Relaxed structures: P63/mmc Mg(0001) on P63/mmc Co(0001)

7 cells of Mg(0001) on 12 of Co(0001), with [5-4-10] along [1-100]; the film is strained by +2.8% and +2.8% in the plane and −1.3% along its normal. The learned potential PET-MAD placed the film on the substrate, for up to three pairs of terminations. DFT then relaxed up to 6 Å on each side of the interface, with the rest of the substrate held and the rest of the film rigid, and the same atoms of each slab alone.

The interface (Co72Mg35), relaxed in r2SCAN+rVV10:
107
Lattice="0 8.5434 0 -7.3988 -4.2717 0 0 0 35.84" pbc="T T F"
Co -4.933 -2.848 6.702
Co -6.166 -0.712 6.702
Co -3.699 -0.712 6.702
Co -1.233 -0.712 6.702
Co -4.933 1.424 6.702
Co -2.466 1.424 6.702
Co 0 1.424 6.702
Co -6.166 3.56 6.702
Co -3.699 3.56 6.702
Co -1.233 3.56 6.702
Co -2.466 5.696 6.702
Co 0 5.696 6.702
Co -6.166 -3.56 8.704
Co -4.933 -1.424 8.704
Co -2.466 -1.424 8.704
Co -6.166 0.712 8.704
Co -3.699 0.712 8.704
Co -1.233 0.712 8.704
Co -4.933 2.848 8.704
Co -2.466 2.848 8.704
Co 0 2.848 8.704
Co -3.699 4.984 8.704
Co -1.233 4.984 8.704
Co 0 7.119 8.704
Co -4.933 -2.848 10.705
Co -6.166 -0.712 10.705
Co -3.699 -0.712 10.705
Co -1.233 -0.712 10.705
Co -4.933 1.424 10.705
Co -2.466 1.424 10.705
Co 0 1.424 10.705
Co -6.166 3.56 10.705
Co -3.699 3.56 10.705
Co -1.233 3.56 10.705
Co -2.466 5.696 10.705
Co 0 5.696 10.705
Co -7.396 -1.415 12.649
Co -1.241 0.706 12.649
Co -6.155 4.976 12.65
Co -4.932 -1.431 12.666
Co -2.478 -1.43 12.677
Co -6.166 0.721 12.668
Co -3.706 0.704 12.668
Co -4.92 2.843 12.668
Co -2.458 2.849 12.664
Co -3.688 4.976 12.678
Co -1.232 4.996 12.677
Co -0.004 7.122 12.664
Co -7.396 -2.848 14.624
Co -6.14 -0.694 14.706
Co -2.495 1.439 14.698
Co -6.162 3.526 14.701
Co -1.235 3.579 14.713
Co -4.916 5.688 14.72
Co -1.248 7.818 14.707
Co -3.701 -0.702 14.768
Co -7.389 1.417 14.763
Co -4.933 1.423 14.767
Co -3.709 3.554 14.768
Co -2.467 5.694 14.795
Co -6.23 -3.596 16.544
Co -7.344 -1.466 16.543
Co -1.227 0.778 16.53
Co -4.941 -1.494 16.682
Co -2.487 -1.374 16.745
Co -6.149 0.664 16.727
Co -3.666 0.762 16.725
Co -4.988 2.852 16.724
Co -2.397 2.879 16.674
Co -1.187 4.983 16.746
Co -0.062 7.158 16.664
Co -3.725 4.944 16.754
Mg -4.578 -0.339 18.983
Mg -1.421 0.159 18.959
Mg -6.655 2.052 18.98
Mg -3.55 2.665 18.983
Mg -0.406 3.346 18.961
Mg -5.553 5.157 18.963
Mg -2.459 5.731 19.004
Mg -5.975 -1.588 21.533
Mg -2.801 -0.984 21.549
Mg -1.737 2.06 21.528
Mg -7.013 3.905 21.529
Mg -4.909 1.46 21.561
Mg -3.845 4.506 21.552
Mg -0.677 5.129 21.551
Mg -4.571 -0.365 24.087
Mg -1.4 0.246 24.087
Mg -6.685 2.076 24.087
Mg -3.514 2.687 24.087
Mg -0.343 3.297 24.087
Mg -5.628 5.128 24.087
Mg -2.457 5.738 24.087
Mg -5.976 -1.589 26.669
Mg -2.805 -0.979 26.669
Mg -4.919 1.462 26.669
Mg -1.748 2.073 26.669
Mg -7.033 3.903 26.669
Mg -3.862 4.514 26.669
Mg -0.691 5.124 26.669
Mg -4.57 -0.366 29.251
Mg -1.399 0.244 29.251
Mg -6.684 2.075 29.251
Mg -3.513 2.685 29.251
Mg -0.342 3.295 29.251
Mg -5.627 5.126 29.251
Mg -2.456 5.736 29.251

The strained slab of P63/mmc Mg(0001) alone (Mg35), relaxed in r2SCAN+rVV10:
35
Lattice="0 8.5434 0 -7.3988 -4.2717 0 0 0 24" pbc="T T F"
Mg -4.568 -0.377 6.817
Mg -1.397 0.233 6.817
Mg -6.682 2.064 6.817
Mg -3.511 2.674 6.817
Mg -0.341 3.284 6.816
Mg -5.625 5.115 6.816
Mg -2.455 5.725 6.817
Mg -5.962 -1.591 9.437
Mg -2.791 -0.981 9.437
Mg -4.905 1.46 9.437
Mg -1.734 2.071 9.437
Mg -7.019 3.902 9.437
Mg -3.848 4.512 9.437
Mg -0.677 5.122 9.437
Mg -4.561 -0.373 11.987
Mg -1.39 0.237 11.987
Mg -6.675 2.068 11.987
Mg -3.504 2.678 11.987
Mg -0.333 3.289 11.987
Mg -5.618 5.119 11.987
Mg -2.447 5.73 11.987
Mg -5.966 -1.597 14.569
Mg -2.795 -0.987 14.569
Mg -4.909 1.454 14.569
Mg -1.738 2.064 14.569
Mg -7.023 3.895 14.569
Mg -3.852 4.505 14.569
Mg -0.681 5.116 14.569
Mg -4.56 -0.375 17.151
Mg -1.39 0.236 17.151
Mg -6.674 2.066 17.151
Mg -3.504 2.677 17.151
Mg -0.333 3.287 17.151
Mg -5.617 5.118 17.151
Mg -2.446 5.728 17.151
